Relaxed structures from a DFT study of Zn on Cd's site at the coherent twin boundary on (111) in CdTe (F-43m)

They can include metastable forms and reference structures, such as a clean host or a free molecule. Learned potentials proposed many of the starting structures, and made any amorphous part.

A guest at one site (Cd119Te120Zn), relaxed in r2SCAN:
240
Lattice="13.9106 -8.0313 0 0 16.0625 0 0 0 37.8799" pbc="T T T"
Cd 9.273 0 0
Cd 4.637 8.031 0
Te 6.955 -4.015 2.835
Te 11.591 -4.015 2.834
Te 0 0 2.833
Te 4.637 0 2.834
Te 9.273 0 2.842
Te 2.319 4.016 2.834
Te 6.955 4.016 2.835
Te 11.592 4.015 2.834
Te 0 8.031 2.835
Te 4.637 8.031 2.842
Te 9.273 8.032 2.834
Te 2.318 12.046 2.834
Cd 9.273 -5.354 3.783
Cd 2.319 -1.339 3.78
Cd 6.953 -1.339 3.787
Cd 11.594 -1.34 3.787
Cd 0 2.678 3.78
Cd 4.636 2.677 3.783
Cd 9.274 2.68 3.787
Cd 2.316 6.691 3.787
Cd 6.957 6.692 3.787
Cd 11.591 6.692 3.78
Cd 0 10.708 3.783
Cd 4.636 10.711 3.787
Te 9.274 -5.354 6.623
Te 2.317 -1.338 6.621
Te 6.948 -1.34 6.629
Te 11.597 -1.343 6.628
Te 0 2.676 6.621
Te 4.637 2.677 6.623
Te 9.275 2.684 6.628
Te 2.314 6.688 6.629
Te 6.962 6.691 6.628
Te 11.593 6.693 6.621
Te 0 10.708 6.623
Te 4.635 10.715 6.628
Cd 11.594 -6.694 7.573
Cd 4.628 -2.672 7.595
Cd 9.272 -2.676 7.573
Cd 2.317 1.338 7.573
Cd 6.958 1.34 7.573
Cd 11.592 1.336 7.573
Cd 0 5.344 7.595
Cd 4.639 5.356 7.573
Cd 9.282 5.359 7.595
Cd 2.318 9.367 7.573
Cd 6.953 9.371 7.573
Cd 0 13.387 7.573
Te 11.591 -6.692 10.419
Te 4.612 -2.663 10.443
Te 9.266 -2.674 10.418
Te 2.32 1.339 10.419
Te 6.961 1.343 10.418
Te 11.593 1.331 10.418
Te 0 5.326 10.443
Te 4.644 5.357 10.418
Te 9.298 5.368 10.443
Te 2.317 9.362 10.418
Te 6.949 9.374 10.418
Te 0 13.383 10.419
Cd 9.271 -5.352 11.361
Cd 2.292 -1.323 11.405
Cd 6.948 -1.335 11.367
Cd 11.592 -1.346 11.367
Cd 0 2.646 11.405
Cd 4.64 2.679 11.361
Cd 9.281 2.681 11.367
Cd 2.318 6.684 11.367
Cd 6.962 6.696 11.367
Cd 11.618 6.708 11.405
Cd 0 10.705 11.361
Cd 4.63 10.712 11.366
Te 9.27 -5.352 14.199
Te 11.595 -1.367 14.206
Te 6.93 -1.326 14.206
Te 4.641 2.679 14.198
Te 9.297 2.693 14.206
Te 2.317 6.664 14.206
Te 6.981 6.705 14.206
Te 0 10.704 14.198
Te 4.613 10.724 14.206
Te 2.191 -1.265 14.252
Te 0 2.53 14.252
Te 11.72 6.766 14.252
Cd 11.616 -4.058 15.141
Cd 6.947 -4.011 15.14
Zn 0 0 15.143
Cd 4.589 0 15.14
Cd 9.274 0 15.135
Cd 2.294 3.974 15.141
Cd 6.963 4.02 15.14
Cd 11.616 4.058 15.141
Cd 0 8.022 15.14
Cd 4.637 8.031 15.135
Cd 9.322 8.031 15.14
Cd 2.294 12.088 15.141
Te 0 0 17.823
Te 6.956 -4.016 17.98
Te 11.595 -4.017 17.98
Te 4.634 -0.003 17.98
Te 9.274 0 17.977
Te 2.315 4.015 17.98
Te 6.954 4.015 17.98
Te 11.591 4.019 17.98
Te 0 8.032 17.98
Te 4.637 8.031 17.977
Te 9.276 8.029 17.98
Te 2.319 12.05 17.98
Cd 11.619 -6.709 18.882
Cd 4.638 -2.678 18.927
Cd 9.275 -2.677 18.924
Cd 2.292 1.323 18.883
Cd 6.954 1.337 18.924
Cd 11.592 1.34 18.923
Cd 0 5.356 18.928
Cd 4.635 5.354 18.924
Cd 9.272 5.353 18.928
Cd 2.319 9.371 18.923
Cd 6.956 9.368 18.923
Cd 0 13.417 18.882
Te 11.605 -6.701 21.729
Te 2.305 1.331 21.73
Te 0 13.4 21.729
Te 4.638 -2.678 21.767
Te 9.277 -2.678 21.763
Te 6.952 1.336 21.763
Te 11.591 1.342 21.763
Te 0 5.355 21.767
Te 4.633 5.353 21.763
Te 9.273 5.353 21.767
Te 2.319 9.373 21.763
Te 6.958 9.367 21.763
Cd 9.289 -5.363 22.692
Cd 2.316 -1.338 22.703
Cd 6.958 -1.341 22.711
Cd 11.593 -1.335 22.711
Cd 0 2.674 22.703
Cd 4.622 2.668 22.692
Cd 9.27 2.676 22.711
Cd 2.317 6.696 22.711
Cd 6.953 6.69 22.711
Cd 11.595 6.694 22.703
Cd 0 10.725 22.692
Cd 4.64 10.707 22.711
Te 9.279 -5.358 25.536
Te 2.317 -1.338 25.543
Te 0 2.675 25.543
Te 4.631 2.674 25.537
Te 11.593 6.693 25.543
Te 0 10.714 25.537
Te 6.956 -1.34 25.551
Te 11.592 -1.337 25.551
Te 9.272 2.677 25.551
Te 2.318 6.694 25.551
Te 6.954 6.691 25.551
Te 4.638 10.708 25.551
Cd 6.961 -4.02 26.496
Cd 11.593 -4.017 26.498
Cd -0.001 0 26.5
Cd 4.635 0 26.498
Cd 9.273 0 26.503
Cd 2.317 4.014 26.498
Cd 6.948 4.012 26.496
Cd 11.592 4.017 26.498
Cd 0 8.038 26.496
Cd 4.636 8.031 26.503
Cd 9.274 8.031 26.498
Cd 2.317 12.048 26.498
Te 6.957 -4.017 29.343
Te 11.592 -4.016 29.345
Te 0 0 29.345
Te 4.636 0 29.345
Te 9.273 0 29.349
Te 2.318 4.015 29.345
Te 6.953 4.014 29.343
Te 11.592 4.016 29.345
Te 0 8.033 29.343
Te 4.637 8.031 29.349
Te 9.274 8.031 29.344
Te 2.318 12.047 29.345
Cd 9.274 -5.355 30.296
Cd 2.318 -1.339 30.294
Cd 6.954 -1.34 30.294
Cd 11.593 -1.339 30.294
Cd 0 2.677 30.294
Cd 4.636 2.676 30.296
Cd 9.273 2.678 30.294
Cd 2.317 6.693 30.294
Cd 6.956 6.691 30.294
Cd 11.592 6.692 30.294
Cd 0 10.709 30.296
Cd 4.638 10.709 30.294
Te 9.273 -5.354 33.136
Te 2.318 -1.339 33.135
Te 6.955 -1.339 33.134
Te 11.592 -1.339 33.134
Te 0 2.677 33.135
Te 4.637 2.677 33.136
Te 9.274 2.677 33.134
Te 2.318 6.692 33.135
Te 6.956 6.693 33.135
Te 11.592 6.692 33.135
Te 0 10.708 33.136
Te 4.637 10.709 33.135
Cd 11.592 -6.693 34.083
Cd 4.637 -2.677 34.084
Cd 9.273 -2.676 34.084
Cd 2.318 1.338 34.083
Cd 6.956 1.338 34.084
Cd 11.591 1.338 34.084
Cd 0 5.354 34.084
Cd 4.637 5.355 34.084
Cd 9.274 5.354 34.084
Cd 2.319 9.369 34.084
Cd 6.954 9.369 34.084
Cd 0 13.385 34.083
Te 11.592 -6.693 36.924
Te 4.637 -2.677 36.925
Te 9.273 -2.676 36.926
Te 2.318 1.339 36.924
Te 6.957 1.338 36.926
Te 11.591 1.337 36.926
Te 0 5.354 36.925
Te 4.637 5.355 36.926
Te 9.274 5.354 36.925
Te 2.319 9.369 36.926
Te 6.954 9.37 36.926
Te 0 13.385 36.924
Cd 6.955 -4.016 37.874
Cd 11.591 -4.015 37.873
Cd 0 0 37.872
Cd 4.637 0 37.873
Cd 2.319 4.016 37.872
Cd 6.955 4.016 37.874
Cd 11.592 4.015 37.873
Cd 0 8.031 37.874
Cd 9.273 8.032 37.873
Cd 2.318 12.046 37.872

A guest at one site (Cd119Te120Zn), relaxed in r2SCAN:
240
Lattice="13.9106 -8.0313 0 0 16.0625 0 0 0 37.8799" pbc="T T T"
Te 0 0 2.67
Te 6.955 -4.015 2.826
Te 11.592 -4.019 2.826
Te 4.635 0.002 2.826
Te 9.274 0 2.823
Te 2.319 4.012 2.826
Te 6.957 4.016 2.826
Te 11.596 4.017 2.826
Te 0 8.03 2.826
Te 4.637 8.031 2.822
Te 9.277 8.033 2.825
Te 2.316 12.048 2.826
Cd 2.292 -1.323 3.73
Cd 0 2.646 3.729
Cd 11.619 6.708 3.73
Cd 9.273 -5.354 3.773
Cd 6.955 -1.337 3.769
Cd 11.592 -1.34 3.77
Cd 4.639 2.678 3.773
Cd 9.275 2.677 3.769
Cd 2.319 6.692 3.769
Cd 6.957 6.694 3.769
Cd 0.001 10.707 3.772
Cd 4.636 10.708 3.769
Te 9.273 -5.354 6.612
Te 2.306 -1.331 6.576
Te 6.953 -1.336 6.609
Te 11.592 -1.342 6.609
Te 0 2.662 6.576
Te 4.638 2.678 6.612
Te 9.277 2.678 6.609
Te 2.32 6.69 6.609
Te 6.958 6.695 6.609
Te 11.606 6.701 6.577
Te 0 10.708 6.611
Te 4.634 10.709 6.609
Cd 4.623 -2.669 7.542
Cd 0.001 5.338 7.542
Cd 9.289 5.363 7.542
Cd 11.595 -6.694 7.554
Cd 9.271 -2.677 7.561
Cd 2.316 1.337 7.553
Cd 6.958 1.341 7.561
Cd 11.594 1.336 7.561
Cd 4.64 5.355 7.561
Cd 2.317 9.367 7.562
Cd 6.953 9.373 7.562
Cd 0 13.388 7.554
Te 11.593 -6.693 10.399
Te 4.632 -2.674 10.392
Te 9.272 -2.676 10.406
Te 2.317 1.338 10.399
Te 6.956 1.34 10.406
Te 11.592 1.337 10.406
Te 0 5.349 10.392
Te 4.638 5.355 10.406
Te 9.278 5.357 10.392
Te 2.318 9.368 10.406
Te 6.954 9.371 10.406
Te 0 13.387 10.399
Cd 6.95 -1.339 11.35
Cd 11.596 -1.342 11.349
Cd 9.275 2.682 11.35
Cd 2.315 6.689 11.35
Cd 6.96 6.692 11.349
Cd 4.635 10.713 11.35
Cd 9.275 -5.355 11.351
Cd 2.318 -1.338 11.351
Cd 0 2.676 11.352
Cd 4.635 2.676 11.35
Cd 11.593 6.693 11.351
Cd 0 10.71 11.35
Te 9.274 -5.354 14.191
Te 2.318 -1.338 14.191
Te 6.954 -1.339 14.19
Te 11.593 -1.339 14.19
Te 0 2.677 14.191
Te 4.636 2.677 14.191
Te 9.274 2.679 14.19
Te 2.317 6.692 14.19
Te 6.957 6.692 14.19
Te 11.592 6.693 14.191
Te 0 10.71 14.191
Te 4.637 10.71 14.19
Cd 6.956 -4.016 15.14
Cd 11.592 -4.015 15.141
Cd 0 0 15.139
Cd 4.637 0.001 15.141
Cd 9.273 0 15.135
Cd 2.318 4.016 15.141
Cd 6.954 4.016 15.14
Cd 11.592 4.016 15.141
Cd 0 8.032 15.14
Cd 4.637 8.032 15.136
Cd 9.274 8.032 15.141
Cd 2.318 12.047 15.141
Te 6.956 -4.016 17.981
Te 11.592 -4.015 17.982
Te 0 0 17.981
Te 4.637 0 17.982
Te 9.274 0 17.978
Te 2.318 4.016 17.982
Te 6.954 4.015 17.981
Te 11.592 4.016 17.982
Te 0 8.032 17.981
Te 4.637 8.031 17.978
Te 9.273 8.032 17.982
Te 2.318 12.047 17.982
Cd 11.592 -6.693 18.93
Cd 4.637 -2.677 18.929
Cd 9.274 -2.676 18.93
Cd 2.318 1.339 18.93
Cd 6.956 1.338 18.93
Cd 11.591 1.338 18.93
Cd -0.001 5.355 18.929
Cd 4.636 5.355 18.93
Cd 9.273 5.354 18.929
Cd 2.319 9.369 18.93
Cd 6.954 9.37 18.93
Cd 0 13.386 18.93
Te 11.592 -6.693 21.771
Te 4.637 -2.677 21.77
Te 9.274 -2.676 21.771
Te 2.318 1.338 21.771
Te 6.956 1.338 21.771
Te 11.591 1.338 21.771
Te 0 5.355 21.771
Te 4.636 5.355 21.771
Te 9.273 5.354 21.77
Te 2.319 9.37 21.771
Te 6.954 9.369 21.771
Te 0 13.386 21.771
Cd 9.273 -5.354 22.718
Cd 2.319 -1.339 22.72
Cd 6.955 -1.339 22.721
Cd 11.593 -1.339 22.721
Cd 0 2.678 22.72
Cd 4.636 2.677 22.718
Cd 9.273 2.678 22.721
Cd 2.317 6.693 22.721
Cd 6.955 6.692 22.721
Cd 11.591 6.693 22.72
Cd -0.001 10.708 22.718
Cd 4.637 10.709 22.721
Te 9.275 -5.355 25.559
Te 2.319 -1.339 25.561
Te 6.955 -1.341 25.562
Te 11.595 -1.338 25.562
Te 0 2.678 25.56
Te 4.636 2.676 25.559
Te 9.272 2.679 25.562
Te 2.316 6.693 25.562
Te 6.956 6.69 25.562
Te 11.591 6.692 25.56
Te 0 10.709 25.559
Te 4.639 10.71 25.562
Cd 6.959 -4.018 26.518
Cd 11.591 -4.016 26.514
Cd 0 0 26.511
Cd 4.637 0 26.514
Cd 9.274 0 26.509
Cd 2.319 4.015 26.514
Cd 6.951 4.013 26.518
Cd 11.593 4.015 26.514
Cd 0 8.035 26.519
Cd 4.637 8.031 26.509
Cd 9.273 8.032 26.514
Cd 2.318 12.046 26.514
Te 6.967 -4.022 29.365
Te 11.593 -4.015 29.36
Te 0 0 29.357
Te 4.638 -0.001 29.36
Te 9.274 0 29.354
Te 2.319 4.017 29.361
Te 6.945 4.009 29.365
Te 11.591 4.015 29.361
Te 0 8.044 29.365
Te 4.637 8.031 29.355
Te 9.273 8.03 29.36
Te 2.32 12.046 29.36
Cd 9.285 -5.361 30.327
Cd 2.318 -1.339 30.305
Cd 6.958 -1.342 30.304
Cd 11.594 -1.335 30.304
Cd 0 2.677 30.305
Cd 4.627 2.671 30.327
Cd 9.27 2.676 30.304
Cd 2.317 6.696 30.304
Cd 6.953 6.689 30.304
Cd 11.593 6.692 30.305
Cd 0.001 10.72 30.327
Cd 4.641 10.707 30.304
Te 2.321 -1.34 33.145
Te 6.962 -1.343 33.143
Te 11.594 -1.331 33.144
Te 0.001 2.678 33.145
Te 9.267 2.674 33.143
Te 2.318 6.7 33.143
Te 6.95 6.688 33.144
Te 11.591 6.692 33.145
Te 4.644 10.705 33.143
Te 9.299 -5.368 33.169
Te 4.614 2.663 33.169
Te 0.001 10.736 33.169
Cd 11.619 -6.708 34.132
Cd 4.641 -2.679 34.086
Cd 9.281 -2.681 34.091
Cd 2.293 1.323 34.13
Cd 6.949 1.335 34.092
Cd 11.593 1.346 34.091
Cd 0.001 5.357 34.086
Cd 4.631 5.35 34.091
Cd 9.272 5.352 34.086
Cd 2.319 9.377 34.091
Cd 6.963 9.366 34.091
Cd 0.001 13.416 34.13
Te 4.642 -2.68 36.924
Te 9.298 -2.693 36.931
Te 6.93 1.326 36.931
Te 11.595 1.367 36.931
Te 4.614 5.338 36.931
Te 0.001 5.358 36.924
Te 9.27 5.351 36.924
Te 2.317 9.398 36.931
Te 6.982 9.357 36.931
Te 11.721 -6.767 36.979
Te 2.191 1.265 36.979
Te 0 13.533 36.979
Cd 11.617 -4.057 37.866
Cd 6.964 -4.021 37.866
Zn 0.001 0 37.87
Cd 4.589 -0.001 37.866
Cd 9.275 0 37.861
Cd 2.295 3.974 37.868
Cd 6.948 4.01 37.865
Cd 11.617 4.057 37.867
Cd 0.001 8.04 37.865
Cd 4.638 8.031 37.861
Cd 9.323 8.03 37.866
Cd 2.295 12.089 37.866
